Relaxed crystal structures

Ag4AuZn4 (I4/mmm), relaxed in r2SCAN:
{"group": "I4/mmm", "cell": {"a": 9.207, "c": 3.346}, "sites": [["Ag", "8i", 0.3238, 0, 0], ["Au", "2a", 0, 0, 0], ["Zn", "8h", 0.3314, 0.3314, 0]]}

Ag5Zn8 (I-43m), relaxed in r2SCAN:
{"group": "I-43m", "cell": {"a": 9.29}, "sites": [["Ag", "8c", 0.1796, 0.1796, 0.1796], ["Ag", "12e", 0.3537, 0, 0], ["Zn", "8c", 0.391, 0.391, 0.391], ["Zn", "24g", 0.1856, 0.1856, 0.4703]]}

Ag5Zn8 (I-43m), relaxed in PBEsol:
{"group": "I-43m", "cell": {"a": 9.224}, "sites": [["Ag", "8c", 0.1792, 0.1792, 0.1792], ["Ag", "12e", 0.3537, 0, 0], ["Zn", "8c", 0.3901, 0.3901, 0.3901], ["Zn", "24g", 0.1854, 0.1854, 0.4704]]}

Ag3Zn (Cmce), relaxed in r2SCAN:
{"group": "Cmce", "cell": {"a": 16.713, "b": 5.62, "c": 5.609}, "sites": [["Ag", "8d", 0.1215, 0, 0], ["Ag", "8e", 0.25, 0.2531, 0.25], ["Ag", "8f", 0, 0.1924, 0.3073], ["Zn", "8d", 0.3665, 0, 0]]}
